Relaxed structures: R-3 Mo3Te4(01-12) on I4/mmm TiAl3(101)

2 cells of Mo3Te4(01-12) on 8 of TiAl3(101), with [2-1-10] along [11-1]; the film is strained by +1.4% and −3.6% in the plane and +1.5% along its normal. The learned potential PET-MAD placed the film on the substrate, for up to three pairs of terminations. DFT then relaxed up to 6 Å on each side of the interface, with the rest of the substrate held and the rest of the film rigid, and the same atoms of each slab alone.

The interface (96 Al, 36 Mo, 48 Te and 32 Ti atoms), relaxed in r2SCAN+rVV10:
212
Lattice="-3.8156 9.3611 0 -13.3547 -4.6806 0 0 0 43.2" pbc="T T F"
Al -11.45 -1.14 7.19
Al -7.635 -1.14 7.19
Al -3.819 -1.14 7.19
Al -13.358 3.541 7.19
Al -9.543 3.541 7.19
Al -5.727 3.541 7.19
Al -1.911 3.541 7.19
Al -3.819 8.221 7.19
Al -13.358 -2.82 7.933
Al -9.542 -2.82 7.933
Al -15.265 1.861 7.933
Al -11.45 1.861 7.933
Al -7.634 1.861 7.933
Al -3.818 1.861 7.933
Al -9.542 6.541 7.933
Al -5.726 6.541 7.933
Ti -13.357 0.008 8.77
Ti -9.541 0.008 8.77
Ti -5.726 0.008 8.77
Ti -1.91 0.008 8.77
Ti -15.265 4.689 8.77
Ti -11.449 4.689 8.77
Ti -7.633 4.689 8.77
Ti -3.818 4.689 8.77
Al -11.449 -1.953 9.699
Al -7.634 -1.953 9.699
Al -13.357 2.728 9.699
Al -9.542 2.728 9.699
Al -5.726 2.728 9.699
Al -1.91 2.728 9.699
Al -7.634 7.408 9.699
Al -3.818 7.408 9.699
Al -13.356 -3.905 10.54
Al -15.264 0.776 10.54
Al -11.448 0.776 10.54
Al -7.633 0.776 10.54
Al -3.817 0.776 10.54
Al -13.356 5.457 10.54
Al -9.541 5.457 10.54
Al -5.725 5.457 10.54
Al -13.357 -1.157 11.401
Al -9.542 -1.157 11.401
Al -5.726 -1.157 11.401
Al -15.265 3.524 11.401
Al -11.45 3.524 11.401
Al -7.634 3.524 11.401
Al -3.818 3.524 11.401
Al -5.726 8.204 11.401
Ti -11.447 -3.11 12.265
Ti -13.355 1.57 12.265
Ti -9.539 1.57 12.265
Ti -5.723 1.57 12.265
Ti -1.908 1.57 12.265
Ti -11.447 6.251 12.265
Ti -7.631 6.251 12.265
Ti -3.816 6.251 12.265
Al -11.447 -0.381 13.136
Al -7.631 -0.381 13.136
Al -3.816 -0.381 13.136
Al -13.355 4.299 13.136
Al -9.539 4.299 13.136
Al -5.723 4.299 13.136
Al -1.908 4.299 13.136
Al -3.816 8.98 13.136
Al -13.355 -2.333 14.007
Al -9.539 -2.333 14.007
Al -15.262 2.348 14.007
Al -11.447 2.348 14.007
Al -7.631 2.348 14.007
Al -3.816 2.348 14.007
Al -9.539 7.028 14.007
Al -5.723 7.028 14.007
Al -13.348 0.398 14.893
Al -9.55 0.397 14.868
Al -5.725 0.392 14.852
Al -1.898 0.403 14.901
Al -15.269 5.057 14.858
Al -11.43 5.085 14.874
Al -7.617 5.101 14.874
Al -3.821 5.087 14.895
Ti -11.448 -1.563 15.735
Ti -7.647 -1.55 15.737
Ti -13.345 3.12 15.747
Ti -5.726 3.145 15.739
Ti -9.527 3.152 15.732
Ti -1.92 3.156 15.759
Ti -7.623 7.825 15.777
Ti -3.815 7.801 15.765
Al -13.298 -3.524 16.623
Al -15.274 1.165 16.648
Al -11.431 1.178 16.625
Al -7.637 1.181 16.562
Al -3.865 1.171 16.604
Al -13.39 5.816 16.558
Al -9.494 5.886 16.631
Al -5.724 5.9 16.66
Al -13.317 -0.777 17.512
Al -9.586 -0.807 17.468
Al -5.755 -0.743 17.469
Al -15.259 3.892 17.496
Al -11.414 3.937 17.461
Al -3.889 3.92 17.543
Al -7.607 3.996 17.469
Al -5.691 8.605 17.54
Al -1.917 1.957 18.116
Al -11.515 6.569 18.217
Al -9.441 2.006 18.256
Al -5.772 1.97 18.291
Al -11.41 -2.771 18.363
Al -13.327 1.931 18.359
Al -3.788 6.631 18.461
Al -7.61 6.697 18.499
Ti -7.777 0.005 19.172
Ti -1.94 4.587 19.242
Ti -13.249 -4.609 19.336
Ti -3.843 0.032 19.313
Ti -13.297 4.556 19.255
Ti -9.469 4.7 19.264
Ti -11.388 -0.024 19.35
Ti -5.799 4.749 19.378
Al -6.033 -2.065 19.887
Al -11.287 2.721 19.925
Al -7.605 2.831 20.03
Al -9.388 -2.163 20.082
Al -15.213 2.777 20.094
Al -5.554 7.595 20.14
Al -4.408 2.761 20.37
Al -12.383 -2.175 20.68
Te -1.777 1.866 20.69
Te -6.057 0.211 21.198
Te -13.569 0.4 21.174
Te -9.651 0.937 21.294
Mo -14.582 5.274 21.498
Mo -7.784 7.552 21.49
Te -12.521 3.52 22.183
Te -5.79 5.596 22.156
Mo -3.677 0.762 22.313
Mo -10.453 -1.529 22.384
Te -9.619 5.62 22.41
Te -16.272 3.341 22.647
Mo -12.425 6.117 22.943
Mo -5.703 8.342 22.945
Mo -12.306 -3.264 23.44
Mo -5.626 -0.992 23.527
Te -1.733 1.63 24.047
Te -8.384 -0.702 24.067
Te -5.52 1.771 24.086
Mo -7.492 6.698 24.09
Te -12.276 -0.61 24.155
Mo -14.196 4.443 24.151
Mo -3.602 -0.123 24.94
Mo -10.295 -2.409 24.973
Te -10.079 2.156 25.454
Te -3.39 4.495 25.458
Te -11.955 5.34 25.558
Te -5.297 7.643 25.575
Te -14.081 2.108 25.83
Te -7.398 4.407 25.819
Te -12.132 -4.075 26.083
Te -5.388 -1.81 26.1
Mo -11.925 0.492 26.635
Mo -5.247 2.833 26.635
Mo -11.889 3.079 27.273
Mo -5.211 5.419 27.273
Te -9.953 -1.237 27.604
Te -3.276 1.103 27.604
Te -13.79 -1.225 27.683
Te -7.112 1.115 27.683
Mo -9.936 1.49 28.111
Mo -3.259 3.83 28.111
Mo -13.766 1.449 28.471
Mo -7.089 3.79 28.471
Te -9.916 4.167 28.895
Te -3.238 6.508 28.895
Te -13.743 4.184 28.98
Te -7.066 6.524 28.98
Mo -11.818 -0.139 29.303
Mo -5.141 2.201 29.303
Mo -11.779 2.449 29.95
Mo -5.102 4.789 29.95
Te -7.835 -2.414 30.377
Te -1.158 -0.073 30.377
Te -9.623 0.913 30.732
Te -2.946 3.253 30.732
Te -11.839 -2.542 30.779
Te -5.162 -0.202 30.779
Te -13.605 0.792 31.137
Te -6.928 3.132 31.137
Mo -13.475 5.289 31.587
Mo -6.797 7.629 31.587
Mo -9.662 -1.488 32.187
Mo -2.984 0.852 32.187
Te -11.532 3.527 32.577
Te -4.855 5.867 32.577
Te -15.368 3.574 32.691
Te -8.691 5.914 32.691
Mo -11.504 6.333 33.056
Mo -4.826 8.673 33.056
Mo -11.48 -3.047 33.433
Mo -4.803 -0.707 33.433
Te -7.643 -0.316 33.818
Te -0.966 2.024 33.818
Te -11.327 -0.345 34.042
Te -4.649 1.995 34.042
Mo -13.397 4.703 34.236
Mo -6.72 7.043 34.236
Mo -9.432 -2.156 34.856
Mo -2.755 0.184 34.856
Te -11.237 5.554 35.697
Te -4.56 7.895 35.697
Te -11.308 -3.701 36.114
Te -4.631 -1.36 36.114

The strained slab of R-3 Mo3Te4(01-12) alone (36 Mo and 48 Te atoms), relaxed in r2SCAN+rVV10:
84
Lattice="-3.8156 9.3611 0 -13.3547 -4.6806 0 0 0 28.8" pbc="T T F"
Te -8.603 -2.568 6.58
Te -1.925 -0.227 6.58
Te -12.41 -2.704 6.891
Te -5.733 -0.363 6.891
Mo -14.203 5.098 7.814
Mo -7.526 7.439 7.813
Mo -10.347 -1.723 8.446
Mo -3.67 0.617 8.446
Te -12.281 3.366 8.577
Te -5.604 5.707 8.576
Te -16.034 3.312 8.834
Te -9.357 5.652 8.834
Mo -12.185 6.084 9.249
Mo -5.508 8.424 9.249
Mo -12.185 -3.355 9.581
Mo -5.508 -1.015 9.581
Te -8.362 -0.55 9.915
Te -1.685 1.79 9.915
Te -12.159 -0.584 10.102
Te -5.482 1.757 10.102
Mo -13.971 4.433 10.442
Mo -7.293 6.773 10.442
Mo -10.19 -2.315 11.085
Mo -3.512 0.025 11.085
Te -10.085 2.169 11.562
Te -3.407 4.51 11.562
Te -11.845 5.496 11.869
Te -5.167 7.837 11.869
Te -14.068 2.06 11.953
Te -7.39 4.401 11.953
Te -12.034 -4.002 12.223
Te -5.356 -1.662 12.223
Mo -11.916 0.495 12.743
Mo -5.239 2.835 12.743
Mo -11.88 3.081 13.382
Mo -5.203 5.422 13.382
Te -9.945 -1.234 13.712
Te -3.268 1.106 13.712
Te -13.781 -1.223 13.791
Te -7.104 1.117 13.791
Mo -9.928 1.493 14.219
Mo -3.251 3.833 14.219
Mo -13.758 1.452 14.579
Mo -7.08 3.792 14.579
Te -9.907 4.17 15.004
Te -3.23 6.51 15.004
Te -13.735 4.186 15.089
Te -7.057 6.526 15.089
Mo -11.81 -0.136 15.412
Mo -5.132 2.204 15.412
Mo -11.771 2.451 16.058
Mo -5.093 4.791 16.058
Te -7.827 -2.411 16.485
Te -1.15 -0.071 16.485
Te -9.614 0.915 16.84
Te -2.937 3.256 16.84
Te -11.831 -2.539 16.887
Te -5.153 -0.199 16.887
Te -13.597 0.795 17.245
Te -6.92 3.135 17.245
Mo -13.466 5.292 17.695
Mo -6.789 7.632 17.695
Mo -9.653 -1.485 18.295
Mo -2.976 0.855 18.295
Te -11.524 3.529 18.685
Te -4.847 5.87 18.685
Te -15.36 3.576 18.799
Te -8.682 5.917 18.799
Mo -11.495 6.335 19.164
Mo -4.818 8.676 19.164
Mo -11.472 -3.045 19.541
Mo -4.794 -0.705 19.541
Te -7.635 -0.314 19.926
Te -0.957 2.026 19.926
Te -11.318 -0.342 20.15
Te -4.641 1.998 20.15
Mo -13.389 4.705 20.344
Mo -6.711 7.046 20.344
Mo -9.424 -2.154 20.964
Mo -2.746 0.187 20.964
Te -11.229 5.557 21.805
Te -4.551 7.897 21.805
Te -11.3 -3.698 22.222
Te -4.622 -1.358 22.222

The interface (96 Al, 36 Mo, 48 Te and 32 Ti atoms), relaxed in r2SCAN+rVV10:
212
Lattice="-3.8156 9.3611 0 -13.3547 -4.6806 0 0 0 43.2" pbc="T T F"
Al -13.356 -4.346 7.081
Al -15.264 0.334 7.081
Al -11.448 0.334 7.081
Al -7.632 0.334 7.081
Al -3.817 0.334 7.081
Al -13.356 5.015 7.081
Al -9.54 5.015 7.081
Al -5.724 5.015 7.081
Ti -13.356 -1.523 7.87
Ti -9.541 -1.523 7.87
Ti -5.725 -1.523 7.87
Ti -15.264 3.157 7.87
Ti -11.449 3.157 7.87
Ti -7.633 3.157 7.87
Ti -3.817 3.157 7.87
Ti -5.725 7.838 7.87
Al -11.447 -3.459 8.692
Al -13.354 1.221 8.692
Al -9.539 1.221 8.692
Al -5.723 1.221 8.692
Al -1.907 1.221 8.692
Al -11.447 5.902 8.692
Al -7.631 5.902 8.692
Al -3.815 5.902 8.692
Al -11.447 -0.765 9.626
Al -7.631 -0.765 9.626
Al -3.816 -0.765 9.626
Al -13.355 3.916 9.626
Al -9.539 3.916 9.626
Al -5.723 3.916 9.626
Al -1.908 3.916 9.626
Al -3.816 8.596 9.626
Al -13.357 -2.712 10.465
Al -9.541 -2.712 10.465
Al -15.265 1.968 10.465
Al -11.449 1.968 10.465
Al -7.634 1.968 10.465
Al -3.818 1.968 10.465
Al -9.541 6.649 10.465
Al -5.726 6.649 10.465
Ti -13.355 0.017 11.345
Ti -9.539 0.017 11.345
Ti -5.724 0.017 11.345
Ti -1.908 0.017 11.345
Ti -15.263 4.698 11.345
Ti -11.447 4.698 11.345
Ti -7.631 4.698 11.345
Ti -3.816 4.698 11.345
Al -11.447 -1.937 12.202
Al -7.631 -1.937 12.202
Al -13.355 2.744 12.202
Al -9.539 2.744 12.202
Al -5.723 2.744 12.202
Al -1.908 2.744 12.202
Al -7.631 7.424 12.202
Al -3.816 7.424 12.202
Al -13.355 -3.888 13.073
Al -15.262 0.792 13.073
Al -11.447 0.792 13.073
Al -7.631 0.792 13.073
Al -3.816 0.792 13.073
Al -13.355 5.473 13.073
Al -9.539 5.473 13.073
Al -5.723 5.473 13.073
Al -13.355 -1.159 13.944
Al -9.539 -1.159 13.944
Al -5.723 -1.159 13.944
Al -15.262 3.522 13.944
Al -11.447 3.522 13.944
Al -7.631 3.522 13.944
Al -3.816 3.522 13.944
Al -5.723 8.202 13.944
Ti -11.445 -3.108 14.805
Ti -13.338 1.586 14.841
Ti -9.544 1.579 14.819
Ti -5.736 1.581 14.823
Ti -1.902 1.574 14.811
Ti -11.444 6.255 14.831
Ti -7.641 6.258 14.832
Ti -3.815 6.258 14.803
Al -11.437 -0.378 15.698
Al -7.635 -0.382 15.676
Al -3.829 -0.379 15.684
Al -13.348 4.302 15.694
Al -9.541 4.297 15.679
Al -5.756 4.322 15.689
Al -1.902 4.308 15.677
Al -3.799 8.993 15.681
Al -9.556 -2.337 16.55
Al -15.272 2.399 16.541
Al -3.815 2.359 16.515
Al -5.71 7.103 16.54
Al -13.339 -2.315 16.552
Al -11.407 2.401 16.609
Al -7.662 2.373 16.587
Al -9.539 7.066 16.57
Al -13.342 0.375 17.415
Al -9.485 0.374 17.393
Al -5.757 0.394 17.45
Al -1.909 0.421 17.38
Al -15.235 5.073 17.449
Al -11.406 5.086 17.433
Al -3.837 5.065 17.366
Al -7.734 5.102 17.459
Ti -7.678 -1.56 18.245
Ti -5.703 3.13 18.238
Ti -13.353 3.116 18.317
Ti -1.934 3.08 18.265
Ti -11.412 -1.553 18.387
Ti -7.598 7.82 18.401
Ti -3.78 7.841 18.351
Ti -9.476 3.092 18.527
Al -15.319 1.081 19.013
Al -5.753 5.882 18.973
Al -13.36 -3.487 19.121
Al -11.366 1.096 19.072
Al -3.905 1.21 19.099
Al -7.653 1.112 19.193
Al -13.232 5.886 19.151
Al -9.698 5.993 19.298
Al -1.95 -0.344 19.942
Al -13.411 -0.884 20.018
Al -5.872 -0.756 20.05
Al -3.84 3.766 20.05
Al -9.491 -0.471 20.161
Al -15.148 4.261 20.158
Te -7.014 3.632 20.503
Te -10.864 3.962 20.844
Al -11.385 -2.553 20.916
Te -13.377 1.902 20.857
Al -7.597 6.744 20.876
Te -3.998 6.615 20.982
Mo -8.939 2.065 21.599
Mo -1.977 4.761 21.676
Mo -8.685 4.773 22.335
Te -6.782 0.437 22.407
Mo -15.252 2.677 22.617
Te -13.466 -1.834 22.66
Te -3.859 2.933 22.789
Te -10.533 0.303 22.978
Mo -6.734 3.123 23.12
Mo -13.315 0.92 23.375
Mo -10.502 3.151 23.564
Mo -3.784 5.667 23.596
Te -6.642 5.878 23.841
Te -10.45 5.946 24.056
Te -13.268 3.658 24.159
Te -3.842 8.391 24.161
Mo -8.533 1.574 24.347
Mo -1.874 4.048 24.429
Mo -8.485 4.18 24.968
Mo -15.165 1.9 25.13
Te -11.217 -2.949 25.596
Te -4.549 -0.648 25.577
Te -6.348 2.616 25.766
Te -8.527 -0.76 25.96
Te -13.059 0.343 25.967
Te -1.875 1.635 25.97
Te -10.271 2.542 26.214
Te -3.734 4.95 26.211
Mo -16.884 4.723 26.763
Mo -10.207 7.063 26.763
Mo -13.033 -2.052 27.401
Mo -6.356 0.288 27.401
Te -14.913 2.993 27.732
Te -8.236 5.334 27.732
Te -12.072 5.345 27.811
Te -5.395 7.686 27.811
Mo -11.081 -3.64 28.239
Mo -4.403 -1.3 28.239
Mo -8.233 -1.341 28.599
Mo -1.556 0.999 28.599
Te -11.06 -0.963 29.023
Te -4.383 1.377 29.023
Te -8.21 1.393 29.108
Te -1.533 3.733 29.108
Mo -16.778 4.092 29.431
Mo -10.101 6.432 29.431
Mo -12.923 -2.682 30.077
Mo -6.246 -0.342 30.077
Te -12.795 1.817 30.505
Te -6.118 4.157 30.505
Te -10.122 4.029 30.907
Te -14.583 5.143 30.86
Te -3.444 6.369 30.907
Te -7.906 7.483 30.86
Te -8.072 -1.998 31.265
Te -1.395 0.342 31.265
Mo -14.619 0.158 31.715
Mo -7.942 2.499 31.715
Mo -14.622 2.743 32.315
Mo -7.944 5.083 32.315
Te -12.677 -1.604 32.705
Te -5.999 0.737 32.705
Te -9.835 0.784 32.819
Te -3.158 3.124 32.819
Mo -12.648 1.202 33.184
Mo -5.97 3.543 33.184
Mo -9.763 3.523 33.561
Mo -3.085 5.864 33.561
Te -12.603 3.914 33.946
Te -5.926 6.254 33.946
Te -16.287 3.885 34.17
Te -9.609 6.226 34.17
Mo -14.541 -0.428 34.364
Mo -7.864 1.912 34.364
Mo -14.392 2.074 34.984
Mo -7.715 4.414 34.984
Te -12.381 0.424 35.825
Te -5.704 2.764 35.825
Te -9.591 2.87 36.242
Te -2.913 5.21 36.242
